Relaxed structures: Fm-3m Au(100) on I4/m Nb4N5(100)

10 cells of Au(100) on 3 of Nb4N5(100), with [001] along [001]; the film is strained by +4.0% and +0.2% in the plane and −3.8% along its normal. The learned potential PET-MAD placed the film on the substrate, for up to three pairs of terminations. DFT then relaxed up to 6 Å on each side of the interface, with the rest of the substrate held and the rest of the film rigid, and the same atoms of each slab alone.

The interface (Au60N60Nb48), relaxed in r2SCAN+rVV10:
168
Lattice="4.2752 0 0 0 20.597 0 0 0 38.4" pbc="T T F"
N 0.006 0.244 6.768
N 0.006 7.109 6.768
N 0.006 13.975 6.768
N 2.14 2.215 7.384
N 2.14 9.081 7.384
N 2.14 15.947 7.384
Nb 0.002 2.068 7.491
Nb 0.002 8.934 7.491
Nb 0.002 15.799 7.491
N 0.005 4.16 7.797
N 0.005 11.026 7.797
N 0.005 17.892 7.797
Nb 2.14 4.11 8.244
Nb 2.14 10.976 8.244
Nb 2.14 17.842 8.244
Nb 0.003 6.165 8.332
Nb 0.003 13.03 8.332
Nb 0.003 19.896 8.332
N 2.14 6.191 8.719
N 2.14 13.057 8.719
N 2.14 19.922 8.719
N 0.003 1.345 9.344
N 0.003 8.21 9.344
N 0.003 15.076 9.344
Nb 2.14 1.403 9.4
Nb 2.14 8.269 9.4
Nb 2.14 15.134 9.4
N 2.138 3.462 10.039
N 2.138 10.328 10.039
N 2.138 17.193 10.039
N 0 5.558 10.697
N 0 12.424 10.697
N 0 19.289 10.697
Nb 2.14 5.507 10.835
Nb 2.14 12.373 10.835
Nb 2.14 19.238 10.835
N 2.137 0.639 11.505
Nb 0.001 0.711 11.51
N 2.137 7.505 11.505
Nb 0.001 7.577 11.51
Nb 0.001 14.442 11.51
N 2.137 14.371 11.505
Nb 2.138 2.712 12.002
Nb 2.138 9.578 12.002
Nb 2.138 16.443 12.002
N 0 2.798 12.163
N 0 9.663 12.163
N 0 16.529 12.163
Nb 0 4.917 12.766
Nb 0 11.783 12.766
Nb 0 18.648 12.766
N 2.138 4.756 12.851
N 2.138 11.622 12.851
N 2.138 18.488 12.851
N 0 0 13.486
N 0 6.866 13.486
N 0 13.731 13.486
N 2.138 2.109 14.121
N 2.138 8.975 14.121
N 2.138 15.841 14.121
Nb 0 1.949 14.207
Nb 0 8.814 14.207
Nb 0 15.68 14.207
N 4.272 4.078 14.815
N 4.273 10.945 14.815
N 0.007 17.805 14.816
Nb 2.135 4.132 14.97
Nb 2.136 11.007 14.97
Nb 2.144 17.863 14.965
Nb 4.263 6.162 15.432
Nb 0.002 13.032 15.431
Nb 0.014 19.893 15.437
N 2.124 6.24 15.559
N 2.142 13.108 15.572
N 2.151 19.962 15.573
Nb 2.151 1.478 16.195
Nb 2.124 8.34 16.203
Nb 2.149 15.217 16.214
N 0.01 1.305 16.285
N 4.263 8.171 16.286
N 0.008 15.034 16.297
N 2.136 3.427 16.921
N 2.126 10.307 16.918
N 2.158 17.176 16.92
Nb 2.111 5.367 17.594
N 4.251 5.568 17.609
Nb 2.145 12.25 17.607
N 0.004 12.453 17.636
Nb 2.166 19.12 17.611
N 0.026 19.299 17.587
N 2.165 0.638 18.276
N 2.112 7.494 18.257
Nb 4.259 7.671 18.349
N 2.15 14.403 18.276
Nb 0.015 0.773 18.379
Nb 0.009 14.598 18.375
Nb 2.113 2.73 18.865
N 4.265 2.778 18.897
Nb 2.144 9.591 18.862
N 4.264 9.636 18.892
Nb 2.153 16.499 18.878
N 0.027 16.559 18.904
Nb 4.216 4.675 19.513
Nb 0.029 11.542 19.498
N 2.104 4.741 19.614
N 2.122 11.594 19.63
Nb 0.054 18.509 19.571
N 2.172 18.51 19.657
Au 3.702 6.97 21.144
Au 0.457 0.492 21.205
Au 0.245 13.638 21.22
Au 1.461 8.749 21.512
Au 2.435 15.336 21.489
Au 2.631 2.394 21.679
Au 2.654 19.252 21.803
Au 3.167 10.908 21.927
Au 0.37 17.042 21.962
Au 0.758 4.576 22.067
Au 2.875 13.048 23.615
Au 0.577 2.419 23.682
Au 0.914 6.831 23.677
Au 3.125 8.742 23.699
Au 0.928 10.886 23.696
Au 0.549 19.216 23.707
Au 2.713 0.544 23.788
Au 2.918 4.734 23.786
Au 0.694 14.906 23.781
Au 2.628 17.074 23.809
Au 2.941 10.878 25.65
Au 2.831 2.635 25.699
Au 0.771 4.676 25.665
Au 2.931 6.767 25.71
Au 0.814 8.83 25.701
Au 0.751 12.879 25.698
Au 2.841 14.97 25.712
Au 0.608 17.054 25.713
Au 2.772 19.094 25.73
Au 0.659 0.558 25.753
Au 2.853 0.564 27.68
Au 0.715 2.623 27.68
Au 2.853 4.683 27.68
Au 0.715 6.743 27.68
Au 2.853 8.803 27.68
Au 0.715 10.862 27.68
Au 2.853 12.922 27.68
Au 0.715 14.982 27.68
Au 2.853 17.041 27.68
Au 0.715 19.101 27.68
Au 0.71 0.559 29.681
Au 2.848 2.618 29.681
Au 0.71 4.678 29.681
Au 2.848 6.738 29.681
Au 0.71 8.797 29.681
Au 2.848 10.857 29.681
Au 0.71 12.917 29.681
Au 2.848 14.977 29.681
Au 0.71 17.036 29.681
Au 2.848 19.096 29.681
Au 2.849 0.559 31.639
Au 0.712 2.619 31.639
Au 2.849 4.678 31.639
Au 0.712 6.738 31.639
Au 2.849 8.798 31.639
Au 0.712 10.857 31.639
Au 2.849 12.917 31.639
Au 0.712 14.977 31.639
Au 2.849 17.036 31.639
Au 0.712 19.096 31.639

The strained slab of Fm-3m Au(100) alone (Au60), relaxed in r2SCAN+rVV10:
60
Lattice="4.2752 0 0 0 20.597 0 0 0 23.04" pbc="T T F"
Au 0.735 0.634 6.568
Au 2.873 2.693 6.568
Au 0.735 4.753 6.568
Au 2.873 6.813 6.568
Au 0.735 8.872 6.568
Au 2.873 10.932 6.568
Au 0.735 12.992 6.568
Au 2.873 15.052 6.568
Au 0.735 17.111 6.568
Au 2.873 19.171 6.568
Au 2.871 0.634 8.525
Au 0.733 2.693 8.525
Au 2.871 4.753 8.525
Au 0.733 6.813 8.525
Au 2.871 8.872 8.525
Au 0.733 10.932 8.525
Au 2.871 12.992 8.525
Au 0.733 15.052 8.525
Au 2.871 17.111 8.525
Au 0.733 19.171 8.525
Au 0.734 0.634 10.524
Au 2.871 2.694 10.524
Au 0.734 4.754 10.524
Au 2.871 6.813 10.524
Au 0.734 8.873 10.524
Au 2.871 10.933 10.524
Au 0.734 12.992 10.524
Au 2.871 15.052 10.524
Au 0.734 17.112 10.524
Au 2.871 19.171 10.524
Au 2.874 0.635 12.513
Au 0.736 2.694 12.513
Au 2.874 4.754 12.513
Au 0.736 6.814 12.513
Au 2.874 8.873 12.513
Au 0.736 10.933 12.513
Au 2.874 12.993 12.513
Au 0.736 15.053 12.513
Au 2.874 17.112 12.513
Au 0.736 19.172 12.513
Au 0.731 0.63 14.514
Au 2.869 2.689 14.514
Au 0.731 4.749 14.514
Au 2.869 6.809 14.514
Au 0.731 8.868 14.514
Au 2.869 10.928 14.514
Au 0.731 12.988 14.514
Au 2.869 15.048 14.514
Au 0.731 17.107 14.514
Au 2.869 19.167 14.514
Au 2.87 0.63 16.472
Au 0.733 2.689 16.472
Au 2.87 4.749 16.472
Au 0.733 6.809 16.472
Au 2.87 8.868 16.472
Au 0.733 10.928 16.472
Au 2.87 12.988 16.472
Au 0.733 15.048 16.472
Au 2.87 17.107 16.472
Au 0.733 19.167 16.472

The interface (Au60N60Nb48), relaxed in r2SCAN+rVV10:
168
Lattice="4.2752 0 0 0 20.597 0 0 0 38.4" pbc="T T F"
N 2.138 6.238 6.658
N 2.138 13.103 6.658
N 2.138 19.969 6.658
Nb 0.003 6.29 6.869
Nb 0.003 13.156 6.869
Nb 0.003 20.022 6.869
N 4.274 1.339 7.326
N 4.274 8.204 7.326
N 4.274 15.07 7.326
Nb 2.134 1.422 7.532
Nb 2.134 8.287 7.532
Nb 2.134 15.153 7.532
N 2.138 3.395 8.002
N 2.138 10.261 8.002
N 2.138 17.127 8.002
Nb 2.137 5.21 8.6
Nb 2.137 12.076 8.6
Nb 2.137 18.941 8.6
N 0.001 5.497 8.67
N 0.001 12.363 8.67
N 0.001 19.229 8.67
N 2.138 0.629 9.387
N 2.138 7.494 9.387
N 2.138 14.36 9.387
Nb 0.001 0.752 9.498
Nb 0.001 7.618 9.498
Nb 0.001 14.483 9.498
Nb 2.14 2.722 10.069
Nb 2.14 9.588 10.069
Nb 2.14 16.453 10.069
N 0.001 2.795 10.172
N 0.001 9.661 10.172
N 0.001 16.527 10.172
Nb 4.274 4.924 10.745
Nb 4.274 11.79 10.745
Nb 4.274 18.656 10.745
N 2.138 4.788 10.766
N 2.138 11.654 10.766
N 2.138 18.519 10.766
N 4.272 0.005 11.485
N 4.272 6.871 11.485
N 4.272 13.736 11.485
N 2.138 2.109 12.108
N 2.138 8.975 12.108
N 2.138 15.841 12.108
Nb 0 1.949 12.193
Nb 0 8.814 12.193
Nb 0 15.68 12.193
N 0 4.068 12.796
N 0 10.934 12.796
N 0 17.799 12.796
Nb 2.138 4.154 12.957
Nb 2.138 11.019 12.957
Nb 2.138 17.885 12.957
Nb 0 6.145 13.421
Nb 0 13.011 13.421
Nb 0 19.876 13.421
N 2.138 6.231 13.582
N 2.138 13.096 13.582
N 2.138 19.962 13.582
Nb 2.138 1.484 14.185
Nb 2.138 8.35 14.185
Nb 2.138 15.215 14.185
N 0 1.324 14.27
N 0 8.189 14.27
N 0 15.055 14.27
N 2.142 3.42 14.9
N 2.132 10.285 14.896
N 2.138 17.155 14.901
N 4.261 12.38 15.546
Nb 2.14 5.379 15.613
N 0.008 5.513 15.558
Nb 2.13 12.244 15.601
Nb 2.141 19.117 15.615
N 0.008 19.252 15.57
N 2.146 0.664 16.216
N 2.132 7.522 16.21
N 2.135 14.387 16.206
Nb 0.01 0.704 16.419
Nb 4.269 7.552 16.413
Nb 4.273 14.427 16.398
Nb 2.149 2.697 16.917
Nb 2.117 9.551 16.915
Nb 2.143 16.414 16.909
N 4.25 9.647 17.041
N 0.001 16.512 17.048
N 0.016 2.796 17.068
N 2.16 4.763 17.747
Nb 0.024 5.06 17.688
N 2.103 11.635 17.719
Nb 4.237 11.924 17.663
N 2.153 18.496 17.74
Nb 0.02 18.794 17.69
N 0.002 6.832 18.442
N 4.25 13.688 18.42
N 0.011 20.56 18.441
Nb 0.036 1.83 18.988
N 2.15 2.199 19.023
Nb 4.212 8.699 18.965
N 2.11 9.055 19.047
Nb 0.049 15.552 18.965
N 2.126 15.898 19.05
Nb 1.947 10.918 19.634
N 0.021 10.952 19.602
Nb 2.275 17.774 19.637
N 4.22 17.773 19.627
Nb 2.277 4.054 19.674
N 4.26 4.076 19.667
Au 2.651 6.805 21.618
Au 3.133 14.786 21.621
Au 0.228 0.536 21.683
Au 0.553 4.923 21.71
Au 1.001 12.932 21.715
Au 0.478 8.686 21.847
Au 0.67 16.931 21.85
Au 2.402 2.328 21.916
Au 2.373 19.285 21.904
Au 2.754 10.741 22.153
Au 2.61 4.625 23.621
Au 2.728 16.974 23.727
Au 0.372 2.61 23.771
Au 0.492 6.656 23.842
Au 0.688 14.923 23.783
Au 2.659 8.629 23.906
Au 0.602 10.823 23.942
Au 2.856 12.948 23.851
Au 0.386 19.078 23.854
Au 2.579 0.507 23.99
Au 0.484 0.537 25.836
Au 2.603 2.645 25.791
Au 0.477 4.604 25.759
Au 2.639 6.591 25.805
Au 0.537 8.707 25.827
Au 2.715 10.812 25.817
Au 0.598 12.912 25.816
Au 2.708 14.97 25.797
Au 0.53 16.971 25.76
Au 2.615 18.986 25.825
Au 2.659 0.503 27.781
Au 0.521 2.563 27.781
Au 2.659 4.622 27.781
Au 0.521 6.682 27.781
Au 2.659 8.742 27.781
Au 0.521 10.801 27.781
Au 2.659 12.861 27.781
Au 0.521 14.921 27.781
Au 2.659 16.98 27.781
Au 0.521 19.04 27.781
Au 0.516 0.498 29.782
Au 2.654 2.558 29.782
Au 0.516 4.617 29.782
Au 2.654 6.677 29.782
Au 0.516 8.737 29.782
Au 2.654 10.796 29.782
Au 0.516 12.856 29.782
Au 2.654 14.916 29.782
Au 0.516 16.975 29.782
Au 2.654 19.035 29.782
Au 2.655 0.498 31.74
Au 0.517 2.558 31.74
Au 2.655 4.617 31.74
Au 0.517 6.677 31.74
Au 2.655 8.737 31.74
Au 0.517 10.797 31.74
Au 2.655 12.856 31.74
Au 0.517 14.916 31.74
Au 2.655 16.976 31.74
Au 0.517 19.035 31.74

The interface (Au60N60Nb48), relaxed in r2SCAN+rVV10:
168
Lattice="4.2752 0 0 0 20.597 0 0 0 38.4" pbc="T T F"
N 2.142 2.171 6.89
N 2.142 9.036 6.89
N 2.142 15.902 6.89
Nb 0.006 2.217 7.113
Nb 0.006 9.083 7.113
Nb 0.006 15.949 7.113
N 0.006 4.155 7.497
N 0.006 11.021 7.497
N 0.006 17.887 7.497
Nb 2.142 4.077 7.848
Nb 2.142 10.942 7.848
Nb 2.142 17.808 7.848
N 2.142 6.172 8.194
N 2.142 13.037 8.194
N 2.142 19.903 8.194
Nb 0.004 6.048 8.405
Nb 0.004 12.914 8.405
Nb 0.004 19.78 8.405
Nb 2.142 1.344 8.944
N 0.006 1.389 8.935
Nb 2.142 8.209 8.944
N 0.006 8.255 8.935
N 0.006 15.12 8.935
Nb 2.142 15.075 8.944
N 2.139 3.418 9.659
N 2.139 10.284 9.659
N 2.139 17.149 9.659
N 0.003 5.466 10.299
N 0.003 12.331 10.299
N 0.003 19.197 10.299
Nb 2.14 5.496 10.404
Nb 2.14 12.362 10.404
Nb 2.14 19.227 10.404
N 2.138 0.649 11.062
Nb 0.001 0.708 11.08
N 2.138 7.515 11.062
Nb 0.001 7.574 11.08
Nb 0.001 14.44 11.08
N 2.138 14.381 11.062
Nb 2.14 2.699 11.615
Nb 2.14 9.564 11.615
Nb 2.14 16.43 11.615
N 0.001 2.772 11.759
N 0.001 9.638 11.759
N 0.001 16.504 11.759
N 2.138 4.756 12.439
Nb 0 4.917 12.353
N 2.138 11.622 12.439
Nb 0 11.783 12.353
N 2.138 18.488 12.439
Nb 0 18.648 12.353
N 0 0 13.074
N 0 6.866 13.074
N 0 13.731 13.074
N 2.138 2.109 13.709
N 2.138 8.975 13.709
N 2.138 15.841 13.709
Nb 0 1.949 13.795
Nb 0 8.814 13.795
Nb 0 15.68 13.795
N 0 4.068 14.398
N 0 10.934 14.398
N 0 17.799 14.398
Nb 2.135 4.137 14.57
Nb 2.14 11.003 14.57
Nb 2.137 17.871 14.566
Nb 4.265 6.17 15.031
Nb 0.006 13.029 15.027
Nb 0.001 19.896 15.027
N 2.129 6.224 15.16
N 2.147 13.086 15.162
N 2.134 19.954 15.16
Nb 2.13 1.458 15.773
Nb 2.131 8.316 15.78
Nb 2.146 15.188 15.772
N 4.268 1.3 15.864
N 4.268 8.161 15.876
N 0.01 15.033 15.864
N 2.118 3.423 16.529
N 2.149 10.285 16.527
N 2.143 17.152 16.526
Nb 2.112 5.402 17.227
N 4.251 5.55 17.234
Nb 2.169 12.26 17.221
N 0.026 12.398 17.223
Nb 2.126 19.131 17.223
N 4.266 19.268 17.228
N 2.121 0.66 17.816
N 2.119 7.526 17.828
N 2.162 14.395 17.819
Nb 4.263 0.7 18.149
Nb 0.019 14.437 18.139
Nb 4.255 7.569 18.2
Nb 2.116 2.75 18.425
Nb 2.147 9.615 18.427
Nb 2.139 16.485 18.414
N 4.243 2.735 18.586
N 0.018 9.613 18.588
N 0.013 16.471 18.6
Nb 4.242 4.737 19.202
Nb 0.071 11.639 19.214
N 2.135 18.421 19.248
Nb 4.229 18.494 19.219
N 2.095 4.686 19.252
N 2.174 11.559 19.259
N 4.227 6.693 19.85
N 0.117 13.568 19.78
N 4.187 20.451 19.789
Au 2.877 8.002 21.202
Au 1.391 1.763 21.414
Au 1.201 14.188 21.507
Au 3.17 16.158 21.526
Au 0.879 9.873 21.555
Au 3.147 20.157 21.63
Au 3.466 3.594 21.665
Au 1.148 5.735 21.669
Au 3.042 11.778 21.746
Au 1.019 17.986 21.764
Au 3.24 5.821 23.519
Au 1.079 7.807 23.526
Au 3.131 13.999 23.513
Au 1.136 20.224 23.538
Au 3.302 1.586 23.605
Au 1.199 3.683 23.596
Au 3.152 9.728 23.588
Au 0.923 11.973 23.559
Au 3.201 18.126 23.64
Au 1.037 15.961 23.657
Au 3.258 3.695 25.542
Au 1.082 5.75 25.532
Au 1.03 9.86 25.536
Au 3.13 11.9 25.513
Au 1.104 1.632 25.559
Au 3.217 7.774 25.57
Au 1.019 13.934 25.578
Au 3.198 16.023 25.569
Au 1.074 18.102 25.551
Au 3.246 20.161 25.577
Au 3.204 1.613 27.529
Au 1.066 3.672 27.529
Au 3.204 5.732 27.529
Au 1.066 7.792 27.529
Au 3.204 9.852 27.529
Au 1.066 11.911 27.529
Au 3.204 13.971 27.529
Au 1.066 16.031 27.529
Au 3.204 18.09 27.529
Au 1.066 20.15 27.529
Au 1.061 1.608 29.53
Au 3.199 3.668 29.53
Au 1.061 5.727 29.53
Au 3.199 7.787 29.53
Au 1.061 9.847 29.53
Au 3.199 11.906 29.53
Au 1.061 13.966 29.53
Au 3.199 16.026 29.53
Au 1.061 18.085 29.53
Au 3.199 20.145 29.53
Au 3.2 1.608 31.488
Au 1.062 3.668 31.488
Au 3.2 5.727 31.488
Au 1.062 7.787 31.488
Au 3.2 9.847 31.488
Au 1.062 11.906 31.488
Au 3.2 13.966 31.488
Au 1.062 16.026 31.488
Au 3.2 18.086 31.488
Au 1.062 20.145 31.488
